Relaxed surfaces of Bi2O2Te (I4/mmm)

Miller indices refer to the conventional cell with roughly a = 4.0 Å, c = 12.7 Å. A slab's termination, or an adsorbate's site, needn't be the most stable one. Unless it was free, the lattice is the bulk crystal's, which may come from another functional.

A (215) slab (14 Bi, 14 O and 7 Te atoms), relaxed in r2SCAN+rVV10:
35
Lattice="8.8873 0 0 -4.4436 7.7421 0 0 0 23.9706" pbc="T T F"
O 2.541 5.699 7.377
Bi 4.087 4.175 7.546
Te 1.91 1.92 7.602
O 5.144 6.133 8.041
Bi 3.56 7.613 8.105
O -0.78 6.648 8.768
Te 7.025 3.146 8.87
Bi 0.925 5.196 8.877
Bi 4.263 0.917 9.472
O 1.818 7.156 9.509
Bi -2.56 6.02 9.868
O 4.375 7.739 10.156
Te 3.544 4.098 10.472
Bi 0.908 1.916 10.833
O 2.667 0.491 10.929
O 5.344 0.961 11.672
Bi 2.634 7.27 11.654
Te 0 5.101 11.985
O 7.987 1.499 12.299
Bi 6.253 2.932 12.317
O 1.776 1.969 13.042
Bi 3.535 0.544 13.138
Te 5.343 6.104 13.499
O 4.512 2.463 13.815
Bi 2.56 4.182 14.103
Bi 0.181 1.543 14.498
O 7.069 3.046 14.462
Bi -0.925 5.005 15.094
Te 1.862 7.056 15.101
O 0.78 3.554 15.202
Bi 5.327 2.589 15.866
O 3.744 4.069 15.93
Te 2.533 0.54 16.369
Bi 4.8 6.027 16.425
O -2.541 4.503 16.594

A (101) slab (8 Bi, 8 O and 4 Te atoms), relaxed in r2SCAN+rVV10:
20
Lattice="3.9745 0 0 -1.9872 6.644 0 0 0 28.4665" pbc="T T F"
Bi 1.987 0.965 7.471
O 0 2.129 7.714
Te 1.987 5.43 8.426
O 1.987 1.73 9.503
Bi 0 2.888 9.729
Bi 0 6.58 11.099
O 0 1.184 11.369
Te 1.987 4.26 12.351
O 1.987 0.622 13.274
Bi 0 1.818 13.586
Bi 0 5.526 14.88
O 0 0.078 15.193
Te 1.987 3.084 16.116
O 0 6.16 17.097
Bi 0 0.764 17.368
Bi 0 4.456 18.737
O 1.987 5.614 18.964
Te 1.987 1.915 20.041
O 0 5.215 20.752
Bi 1.987 6.379 20.996

A (219) slab (20 Bi, 20 O and 10 Te atoms), relaxed in r2SCAN+rVV10:
50
Lattice="8.8873 0 0 -2.6662 10.2064 0 0 0 24.9489" pbc="T T F"
O -0.971 7.615 7.371
Te 1.848 2.725 7.535
Bi -0.023 9.639 7.452
O 1.663 8.269 7.857
Bi 0.638 6.28 7.96
O 4.565 9.027 8.375
Bi 8.038 1.069 8.543
Te 7.1 4.122 8.584
Bi 6.167 7.653 8.932
O -1.71 9.666 8.908
O 3.55 0.153 9.354
Bi 4.231 2.608 9.441
Te 3.522 5.566 9.741
Bi 2.79 8.967 9.658
O 6.26 0.869 9.914
O 0.007 1.506 10.514
Bi 0.825 3.668 10.643
Te -0.005 6.972 10.766
Bi 1.913 0.127 10.9
O 2.658 2.256 11.07
O 5.311 2.934 11.656
Bi 6.23 4.989 11.749
Te 5.383 8.367 11.937
Bi 6.976 1.469 12.021
O -0.896 3.574 12.192
O 1.785 4.328 12.757
Bi 2.8 6.433 12.928
Te 1.726 9.741 13.012
Bi 3.546 2.913 13.2
O 4.464 4.968 13.293
O 7.118 5.646 13.879
Bi -1.024 7.775 14.049
Te 0.894 0.93 14.183
Bi 0.064 4.234 14.306
O 0.882 6.396 14.435
O 3.516 7.033 15.035
Te 6.254 2.336 15.208
Bi 4.32 9.142 15.29
Bi 5.545 5.294 15.507
O 6.225 7.749 15.595
Bi 3.609 0.249 16.017
O -0.068 8.442 16.041
Te 2.676 3.78 16.365
Bi 1.738 6.833 16.406
O 2.545 9.081 16.574
Bi 0.251 1.622 16.988
O 5.446 9.839 17.092
Te -0.96 5.177 17.414
Bi -1.755 8.47 17.497
O 1.86 0.287 17.578

A (113) slab (36 Bi, 36 O and 18 Te atoms), relaxed in r2SCAN+rVV10:
90
Lattice="11.2416 0 0 2.8104 15.2269 0 0 0 24.9912" pbc="T T F"
Te 11.243 0.177 7.333
Bi 2.993 5.132 7.744
Bi 8.245 5.127 7.739
O 4.182 3.369 7.915
O 7.056 3.365 7.912
O 9.72 3.447 7.867
O 1.521 3.45 7.869
Bi 2.641 1.605 8.286
Bi 8.6 1.602 8.284
Te 11.24 6.751 8.253
Te 5.623 6.882 8.287
Bi 2.809 12.02 8.837
Bi 8.433 11.985 8.961
O 4.141 10.265 9.09
O 7.102 10.253 9.112
O 9.769 10.251 9.101
O 12.712 10.262 9.078
Bi 11.238 3.901 9.337
Te 5.642 13.584 9.433
Te 11.22 13.591 9.433
Bi 5.622 3.545 9.546
Bi 2.806 8.545 9.542
Bi 8.435 8.523 9.55
O 1.497 1.787 10.141
O 9.744 1.786 10.14
O 4.246 1.788 10.179
O 6.995 1.788 10.178
Bi 11.242 0.129 10.405
Te 2.819 5.261 10.699
Te 8.422 5.256 10.695
Bi 5.6 10.521 10.676
Bi 11.263 10.531 10.674
Bi 5.621 0.078 10.773
O 4.202 8.674 11.336
O 7.045 8.661 11.346
O 9.819 8.678 11.347
O 12.66 8.691 11.337
Bi 5.611 6.934 11.723
Bi 11.251 6.964 11.765
Te 2.81 12.126 11.822
Te 8.432 12.098 11.921
Bi 2.841 2.051 11.987
Bi 8.4 2.051 11.985
O 1.427 0.324 12.512
O 4.194 0.286 12.479
O 7.047 0.286 12.479
O 9.816 0.325 12.512
Bi 5.59 13.787 13.004
Bi 11.273 13.787 13.006
Te 11.241 3.739 13.07
Te 5.621 3.712 13.169
Bi 8.422 8.873 13.226
Bi 2.82 8.904 13.269
O 1.386 7.177 13.645
O 9.854 7.16 13.644
O 7.013 7.147 13.655
O 4.229 7.163 13.655
Bi 11.242 0.533 14.218
Bi 2.831 5.317 14.316
Bi 8.41 5.307 14.317
Te 5.612 10.577 14.292
Te 11.25 10.582 14.296
Bi 5.621 0.482 14.586
O 4.186 14.049 14.812
O 12.677 14.05 14.813
O 6.934 14.051 14.85
O 9.929 14.052 14.852
Bi 5.625 7.293 15.449
Bi 11.237 7.315 15.441
Bi 2.81 12.293 15.446
Te 8.453 2.247 15.558
Te 2.789 2.254 15.558
Bi 8.435 11.937 15.654
O 1.329 5.585 15.879
O 4.291 5.573 15.902
O 6.961 5.576 15.913
O 9.904 5.587 15.89
Bi 11.24 3.853 16.03
Bi 5.622 3.818 16.154
Te 2.808 8.956 16.704
Te 8.432 9.087 16.738
Bi 5.79 14.232 16.705
Bi 11.072 14.236 16.707
O 6.91 12.388 17.122
O 9.953 12.391 17.124
O 4.25 12.469 17.076
O 12.616 12.473 17.079
Bi 5.438 10.706 17.247
Bi 11.428 10.71 17.252
Te 5.619 0.434 17.658

A (118) slab (32 Bi, 32 O and 16 Te atoms), relaxed in r2SCAN+rVV10:
80
Lattice="11.2416 0 0 2.8104 12.9061 0 0 0 25.5044" pbc="T T F"
Te 11.221 0.01 7.259
Bi 11.255 3.444 7.642
Bi 5.627 3.548 7.632
O 9.896 5.148 8.042
O 4.292 5.19 8.035
O 6.964 5.198 8.018
O 1.358 5.148 8.062
Te 5.666 10.533 8.624
Te 11.078 10.539 8.578
Bi 5.625 6.848 8.676
Bi 11.242 6.774 8.666
Bi 8.666 0.545 8.766
Bi 2.667 0.637 8.88
O 1.381 2.755 9.245
O 4.27 2.754 9.156
O 6.961 2.781 9.175
O 9.898 2.774 9.236
Bi 2.828 4.524 9.628
Bi 8.42 4.515 9.613
Te 2.802 7.996 9.883
Te 8.432 7.99 9.964
Bi 2.904 11.166 10.003
Bi 8.514 11.153 10.223
O 1.395 0.291 10.592
O 4.167 0.332 10.609
O 6.984 0.256 10.63
O 9.806 0.306 10.595
Bi 5.636 2.033 10.887
Bi 11.212 2.102 10.952
Te 5.623 5.592 11.362
Te 11.259 5.558 11.367
Bi 5.636 9.024 11.68
Bi 11.272 8.951 11.791
O 4.196 10.775 11.988
O 12.613 10.753 12.037
O 9.818 10.724 12.061
O 7.004 10.768 12.092
Bi 11.213 12.591 12.331
Bi 5.654 12.592 12.373
Te 8.442 3.099 12.724
Te 2.8 3.13 12.78
Bi 8.398 6.543 13.132
Bi 2.839 6.544 13.173
O 4.234 8.41 13.444
O 7.048 8.367 13.412
O 9.856 8.36 13.517
O 12.681 8.382 13.468
Bi 2.78 10.184 13.713
Bi 8.416 10.111 13.824
Te 5.618 0.637 14.142
Te 11.224 0.67 14.137
Bi 11.271 4.126 14.553
Bi 5.605 4.195 14.617
O 1.436 5.923 14.909
O 7.074 5.897 14.895
O 9.846 5.937 14.912
O 4.257 5.973 14.874
Bi 5.538 7.981 15.281
Bi 11.148 7.969 15.501
Te 5.62 11.144 15.54
Te 11.25 11.139 15.622
Bi 2.822 1.714 15.891
Bi 8.414 1.705 15.876
O 4.281 3.447 16.33
O 1.343 3.455 16.268
O 6.972 3.475 16.348
O 9.86 3.474 16.259
Bi 8.574 5.591 16.625
Bi 2.576 5.684 16.738
Bi 8.427 12.287 16.829
Bi 2.81 12.36 16.839
Te 2.974 8.595 16.927
Te 8.386 8.602 16.881
O 9.883 1.08 17.443
O 4.277 1.03 17.486
O 6.949 1.039 17.47
O 1.346 1.08 17.462
Bi 5.614 2.681 17.872
Bi 11.228 2.784 17.862
Te 11.262 6.219 18.246

A (217) slab (36 Bi, 36 O and 18 Te atoms), relaxed in r2SCAN+rVV10:
90
Lattice="8.9267 0 0 -1.7696 17.6862 0 0 0 25.8781" pbc="T T F"
Te 8.799 0.008 7.364
O 3.667 12.046 7.642
O 4.511 3.271 7.655
Bi 3.266 1.585 8.022
Bi 6.68 2.39 7.973
Bi 5.723 11.293 8.035
Bi 2.38 10.324 8.064
O 5.297 0.691 8.222
O 4.503 9.497 8.26
Te 0.009 12.373 8.424
Te 0.837 3.667 8.516
O 4.53 15.504 8.828
O 5.446 6.701 8.905
Bi 6.74 15.224 9.078
Bi 4.173 4.915 9.235
Bi 3.287 13.691 9.225
Bi 7.606 6.118 9.357
O 6.282 4.186 9.502
O 5.383 12.936 9.463
Te 1.732 7.435 9.569
Te 0.911 16.177 9.766
O 7.127 1.67 10.037
O 6.283 10.449 10.044
Bi 4.916 8.44 10.143
Bi 3.969 17.233 10.051
Bi 0.384 1.022 10.204
Bi -0.464 9.805 10.588
O 7.162 7.885 10.688
O 6.296 16.68 10.669
Te 3.559 2.147 10.94
Te 2.675 10.982 10.936
O 7.969 5.298 11.348
O 7.142 14.089 11.384
Bi 5.877 12.201 11.534
Bi 6.737 3.29 11.563
Bi 0.328 13.431 11.63
Bi 1.247 4.623 11.807
O -0.064 2.75 12.028
O -0.916 11.525 12.014
Te 4.374 5.783 12.325
Te 3.61 14.597 12.271
O 0.904 0.061 12.659
O -0.068 8.948 12.675
Bi 6.696 15.923 12.772
Bi 7.614 7.091 12.947
Bi 1.234 17.017 12.931
Bi 2.152 8.184 13.107
O 0.787 6.36 13.219
O -0.011 15.159 13.204
Te 6.244 0.638 13.553
Te 5.238 9.511 13.607
O 1.755 3.671 13.85
O 0.837 12.583 13.864
Bi 0.443 1.798 14.071
Bi -0.407 10.676 14.249
Bi 3.88 3.132 14.315
Bi 2.971 11.906 14.344
O 2.649 1.123 14.53
O 1.706 10.018 14.494
Te 7.059 4.275 14.938
Te 6.173 13.125 14.942
O 2.552 7.428 15.209
O 1.686 16.223 15.19
Bi 0.386 14.303 15.29
Bi 1.307 5.399 15.674
Bi 3.932 15.668 15.736
O 3.491 4.751 15.841
Bi 4.879 6.875 15.827
O 2.565 13.658 15.834
Te 7.937 7.93 16.113
Te 7.116 16.672 16.309
O 4.336 2.235 16.376
O 3.465 11.171 16.415
Bi 3.012 0.303 16.521
Bi 6.445 1.507 16.643
Bi 5.561 10.417 16.654
Bi 2.108 8.883 16.8
O 3.402 17.407 16.973
O 4.318 8.604 17.05
Te 0.854 2.754 17.362
Te -0.088 11.734 17.454
O 4.345 14.61 17.618
O 5.32 5.731 17.656
Bi 3.125 12.815 17.843
Bi 6.468 13.783 17.814
Bi 3.938 4.031 17.905
Bi 7.352 4.837 17.856
O 6.107 3.151 18.223
O 5.181 12.062 18.236
Te 1.819 6.413 18.514
